Relaxed structures: F-43m BAs(110) on P-4m2 InGaP2(100) [zincblende (110)]

3 cells of BAs(110) on 2 of InGaP2(100), with [1-1-2] along [001]; the film is strained by −2.5% and −3.8% in the plane and +1.1% along its normal. The learned potential PET-MAD placed the film on the substrate, for up to three pairs of terminations. DFT then relaxed up to 6 Å on each side of the interface, with the rest of the substrate held and the rest of the film rigid, and the same atoms of each slab alone.

The interface (42 As, 42 B, 12 Ga, 12 In and 24 P atoms), relaxed in r2SCAN+rVV10:
132
Lattice="0 5.7092 0 -7.9693 0 0 0 0 60.48" pbc="T T F"
P -5.983 3.951 7.131
P -1.998 3.951 7.131
In -3.991 5.305 7.698
In -0.006 5.305 7.698
Ga -5.975 2.845 9.241
Ga -1.99 2.845 9.241
P -7.968 1.534 9.271
P -3.984 1.534 9.271
P -5.978 4.134 11.271
P -1.993 4.134 11.271
In -7.968 5.697 11.303
In -3.984 5.697 11.303
P -3.985 1.548 13.272
P 0 1.548 13.272
Ga -5.977 2.855 13.272
Ga -1.992 2.855 13.272
In -3.985 0 15.264
In 0 0 15.264
P -5.977 4.161 15.264
P -1.992 4.161 15.264
P -3.985 1.548 17.256
P 0 1.548 17.256
Ga -5.977 2.855 17.256
Ga -1.992 2.855 17.256
In -3.985 0 19.249
In 0 0 19.249
P -5.977 4.161 19.249
P -1.992 4.161 19.249
P -3.985 1.548 21.241
P 0 1.548 21.241
Ga -5.977 2.855 21.241
Ga -1.992 2.855 21.241
In -3.985 0 23.233
In 0 0 23.233
P -5.977 4.161 23.233
P -1.992 4.161 23.233
P -3.955 1.527 25.221
Ga -5.944 2.823 25.22
Ga -2.009 2.847 25.175
P -0.011 1.556 25.277
P -5.946 4.263 27.105
P -2.041 4.061 27.173
In -0.053 5.571 27.163
In -3.98 0.085 27.304
Ga -1.919 2.51 28.989
P -4.148 1.907 29.125
Ga -5.645 3.744 29.375
P -0.578 0.584 29.549
B -4.6 1.215 30.857
B -7.039 3.329 30.933
As -3.859 5.075 30.851
B -1.751 5.346 30.906
As -6.681 1.341 31.015
As -1.093 3.459 30.977
As -3.896 2.291 32.586
B -1.848 2.407 32.625
B -4.459 4.23 32.645
B -7.207 0.417 32.723
As -1.236 0.484 32.697
As -6.474 4.236 32.673
B -4.505 1.385 34.34
As -6.518 1.386 34.377
B -7.167 3.298 34.359
As -1.221 3.308 34.36
As -3.864 5.175 34.362
B -1.871 5.219 34.377
B -7.17 0.448 36.067
As -1.211 0.432 36.067
As -3.868 2.335 36.067
B -1.857 2.351 36.067
As -6.524 4.238 36.067
B -4.513 4.254 36.067
As -6.524 1.383 37.776
B -4.513 1.399 37.776
B -7.17 3.302 37.776
As -1.211 3.286 37.776
As -3.868 5.189 37.776
B -1.857 5.205 37.776
B -7.17 0.448 39.485
As -1.211 0.432 39.484
As -3.868 2.335 39.484
B -1.857 2.351 39.485
As -6.524 4.238 39.484
B -4.513 4.254 39.485
As -6.524 1.383 41.193
B -4.513 1.399 41.193
B -7.17 3.302 41.193
As -1.211 3.286 41.193
As -3.868 5.189 41.193
B -1.857 5.205 41.193
B -7.17 0.448 42.902
As -1.211 0.432 42.902
As -3.868 2.335 42.902
B -1.857 2.351 42.902
As -6.524 4.238 42.902
B -4.513 4.254 42.902
As -6.524 1.383 44.61
B -4.513 1.399 44.611
B -7.17 3.302 44.611
As -1.211 3.286 44.61
As -3.868 5.189 44.61
B -1.857 5.205 44.611
B -7.17 0.448 46.319
As -1.211 0.432 46.319
As -3.868 2.335 46.319
B -1.857 2.351 46.319
As -6.524 4.238 46.319
B -4.513 4.254 46.319
As -6.524 1.383 48.028
B -4.513 1.399 48.028
B -7.17 3.302 48.028
As -1.211 3.286 48.028
As -3.868 5.189 48.028
B -1.857 5.205 48.028
B -7.17 0.445 49.715
As -1.214 0.429 49.742
As -3.87 2.332 49.742
B -1.857 2.349 49.715
As -6.527 4.235 49.742
B -4.514 4.252 49.715
As -6.524 1.387 51.437
As -1.212 3.29 51.437
As -3.868 5.193 51.437
B -4.515 1.395 51.472
B -7.171 3.298 51.472
B -1.858 5.201 51.472
B -7.355 0.211 52.797
B -2.042 2.114 52.797
B -4.699 4.017 52.797
As -1.295 0.344 53.366
As -3.951 2.247 53.366
As -6.607 4.15 53.366

The strained slab of F-43m BAs(110) alone (42 As and 42 B atoms), relaxed in r2SCAN+rVV10:
84
Lattice="0 5.7092 0 -7.9693 0 0 0 0 35.84" pbc="T T F"
As -6.615 1.276 6.588
As -1.302 3.179 6.588
As -3.958 5.082 6.588
B -4.705 1.145 7.16
B -7.362 3.048 7.16
B -2.049 4.951 7.16
B -7.168 0.437 8.501
As -1.21 0.428 8.525
As -3.866 2.33 8.525
B -1.855 2.34 8.501
As -6.522 4.234 8.525
B -4.511 4.243 8.501
As -6.524 1.374 10.22
B -4.514 1.388 10.25
B -7.17 3.291 10.25
As -1.211 3.277 10.22
As -3.867 5.18 10.22
B -1.857 5.194 10.25
B -7.166 0.443 11.94
As -1.207 0.427 11.94
As -3.864 2.33 11.94
B -1.853 2.346 11.94
As -6.52 4.233 11.94
B -4.509 4.249 11.94
As -6.52 1.378 13.648
B -4.509 1.394 13.649
B -7.166 3.297 13.649
As -1.207 3.281 13.648
As -3.864 5.184 13.648
B -1.853 5.2 13.649
B -7.166 0.443 15.357
As -1.207 0.427 15.357
As -3.864 2.33 15.357
B -1.853 2.346 15.357
As -6.52 4.233 15.357
B -4.509 4.249 15.357
As -6.52 1.378 17.066
B -4.509 1.394 17.066
B -7.166 3.297 17.066
As -1.207 3.281 17.066
As -3.864 5.184 17.066
B -1.853 5.2 17.066
B -7.166 0.443 18.775
As -1.207 0.427 18.774
As -3.864 2.33 18.774
B -1.853 2.346 18.775
As -6.52 4.233 18.774
B -4.509 4.249 18.775
As -6.52 1.378 20.483
B -4.509 1.394 20.483
B -7.166 3.297 20.483
As -1.207 3.281 20.483
As -3.864 5.184 20.483
B -1.853 5.2 20.483
B -7.166 0.443 22.192
As -1.207 0.427 22.192
As -3.864 2.33 22.192
B -1.853 2.346 22.192
As -6.52 4.233 22.192
B -4.509 4.249 22.192
As -6.52 1.378 23.9
B -4.509 1.394 23.901
B -7.166 3.297 23.901
As -1.207 3.281 23.9
As -3.864 5.184 23.9
B -1.853 5.2 23.901
B -7.166 0.44 25.588
As -1.21 0.424 25.614
As -3.866 2.327 25.614
B -1.853 2.343 25.588
As -6.523 4.23 25.614
B -4.51 4.247 25.588
As -6.521 1.382 27.31
B -4.511 1.389 27.344
B -7.167 3.293 27.344
As -1.208 3.285 27.31
As -3.864 5.188 27.31
B -1.854 5.196 27.344
B -7.351 0.206 28.67
B -2.038 2.109 28.67
B -4.695 4.012 28.67
As -1.291 0.339 29.238
As -3.947 2.242 29.238
As -6.604 4.145 29.238

The interface (42 As, 42 B, 12 Ga, 12 In and 24 P atoms), relaxed in r2SCAN+rVV10:
132
Lattice="0 5.7092 0 -7.9693 0 0 0 0 60.48" pbc="T T F"
P -3.989 1.449 6.947
P -0.005 1.449 6.947
Ga -5.981 2.497 7.642
Ga -1.996 2.497 7.642
In -7.968 0.016 9.084
In -3.983 0.016 9.084
P -5.977 4.179 9.259
P -1.992 4.179 9.259
P -7.968 1.523 11.168
P -3.983 1.523 11.168
Ga -5.975 2.837 11.233
Ga -1.99 2.837 11.233
In -3.985 0 13.191
In 0 0 13.191
P -5.977 4.161 13.191
P -1.992 4.161 13.191
P -3.985 1.548 15.184
P 0 1.548 15.184
Ga -5.977 2.855 15.184
Ga -1.992 2.855 15.184
In -3.985 0 17.176
In 0 0 17.176
P -5.977 4.161 17.176
P -1.992 4.161 17.176
P -3.985 1.548 19.168
P 0 1.548 19.168
Ga -5.977 2.855 19.168
Ga -1.992 2.855 19.168
In -3.985 0 21.16
In 0 0 21.16
P -5.977 4.161 21.16
P -1.992 4.161 21.16
P -3.985 1.548 23.153
P 0 1.548 23.153
Ga -5.977 2.855 23.153
Ga -1.992 2.855 23.153
P -2.047 4.188 25.128
In -7.943 5.615 25.104
In -4.025 0.067 25.174
P -5.929 4.134 25.161
P -7.94 1.577 26.971
Ga -1.98 2.732 27.005
P -4.021 1.548 27.235
Ga -6.043 2.936 27.235
P -1.687 4.093 28.88
In -3.905 5.307 28.885
P -6.248 4.525 29.067
In -0.12 0.676 29.251
B -6.647 3.941 30.927
As -6.035 2.021 30.98
As -0.734 4.054 31.115
B -1.213 0.318 31.22
As -3.222 0.371 31.21
B -4.14 2.065 31.504
As -5.995 4.98 32.727
B -6.572 1.208 32.846
B -1.319 3.105 32.84
As -0.61 1.221 32.886
As -3.317 3.183 32.895
B -3.978 5.073 32.857
As -5.956 2.158 34.544
B -6.603 4.078 34.506
As -0.645 4.078 34.537
As -3.315 0.285 34.558
B -1.295 0.281 34.563
B -3.96 2.193 34.588
B -6.605 1.237 36.256
As -0.647 1.221 36.255
As -3.304 3.124 36.255
B -1.292 3.14 36.256
As -5.96 5.027 36.255
B -3.949 5.043 36.256
As -3.304 0.27 37.964
B -1.292 0.285 37.964
As -5.96 2.173 37.964
B -3.949 2.188 37.964
B -6.605 4.091 37.964
As -0.647 4.076 37.964
B -6.605 1.237 39.673
As -0.647 1.221 39.673
As -3.304 3.124 39.673
B -1.292 3.14 39.673
As -5.96 5.027 39.673
B -3.949 5.043 39.673
As -3.304 0.27 41.381
B -1.292 0.285 41.382
As -5.96 2.173 41.381
B -3.949 2.188 41.382
B -6.605 4.091 41.382
As -0.647 4.076 41.381
B -6.605 1.237 43.09
As -0.647 1.221 43.09
As -3.304 3.124 43.09
B -1.292 3.14 43.09
As -5.96 5.027 43.09
B -3.949 5.043 43.09
As -3.304 0.27 44.799
B -1.292 0.285 44.799
As -5.96 2.173 44.799
B -3.949 2.188 44.799
B -6.605 4.091 44.799
As -0.647 4.076 44.799
B -6.605 1.237 46.508
As -0.647 1.221 46.507
As -3.304 3.124 46.507
B -1.292 3.14 46.508
As -5.96 5.027 46.507
B -3.949 5.043 46.508
As -3.304 0.27 48.216
B -1.292 0.285 48.217
As -5.96 2.173 48.216
B -3.949 2.188 48.217
B -6.605 4.091 48.217
As -0.647 4.076 48.216
B -6.606 1.235 49.903
As -0.65 1.219 49.93
As -3.306 3.122 49.93
B -1.293 3.138 49.903
As -5.963 5.025 49.93
B -3.95 5.041 49.903
As -3.304 0.273 51.625
As -5.96 2.176 51.625
As -0.648 4.079 51.625
B -1.294 0.281 51.66
B -3.951 2.184 51.66
B -6.607 4.087 51.66
B -6.791 1 52.986
B -1.478 2.903 52.986
B -4.135 4.806 52.986
As -0.731 1.133 53.554
As -3.387 3.036 53.554
As -6.043 4.939 53.554
